Relaxed crystal structures

Ta2Cr3Si (P63/mmc), relaxed in r2SCAN:
{"group": "P6_3/mmc", "cell": {"a": 4.83, "c": 8.062}, "sites": [["Ta", "4f", "1/3", "2/3", 0.0649], ["Cr", "6h", 0.828, 0.656, 0.25], ["Si", "2a", 0, 0, 0]]}

Ta2V3Si (P63/mmc), relaxed in revTPSS:
{"group": "P6_3/mmc", "cell": {"a": 4.889, "c": 8.316}, "sites": [["Ta", "4f", "1/3", "2/3", 0.0619], ["V", "6h", 0.8294, 0.6588, 0.25], ["Si", "2a", 0, 0, 0]]}

Ta2Ni3Si (P63/mmc), relaxed in r2SCAN:
{"group": "P6_3/mmc", "cell": {"a": 4.832, "c": 7.614}, "sites": [["Ta", "4f", "1/3", "2/3", 0.0623], ["Ni", "6h", 0.8313, 0.6626, 0.25], ["Si", "2a", 0, 0, 0]]}

Ta2Co3Si (P63/mmc), relaxed in r2SCAN:
{"group": "P6_3/mmc", "cell": {"a": 4.806, "c": 7.494}, "sites": [["Ta", "4f", "1/3", "2/3", 0.0599], ["Co", "6h", 0.8308, 0.6616, 0.25], ["Si", "2a", 0, 0, 0]]}

TaCr2 (P63/mmc), relaxed in r2SCAN:
{"group": "P6_3/mmc", "cell": {"a": 4.868, "c": 7.996}, "sites": [["Ta", "4f", "1/3", "2/3", 0.06], ["Cr", "2a", 0, 0, 0], ["Cr", "6h", 0.8302, 0.6604, 0.25]]}

Ta2Ni3Ga (P63/mmc), relaxed in r2SCAN:
{"group": "P6_3/mmc", "cell": {"a": 4.866, "c": 7.732}, "sites": [["Ta", "4f", "1/3", "2/3", 0.0634], ["Ni", "6h", 0.829, 0.658, 0.25], ["Ga", "2a", 0, 0, 0]]}

TaZn2 (P63/mmc), relaxed in r2SCAN:
{"group": "P6_3/mmc", "cell": {"a": 5.01, "c": 8.03}, "sites": [["Ta", "4f", "1/3", "2/3", 0.0679], ["Zn", "2a", 0, 0, 0], ["Zn", "6h", 0.8276, 0.6552, 0.25]]}
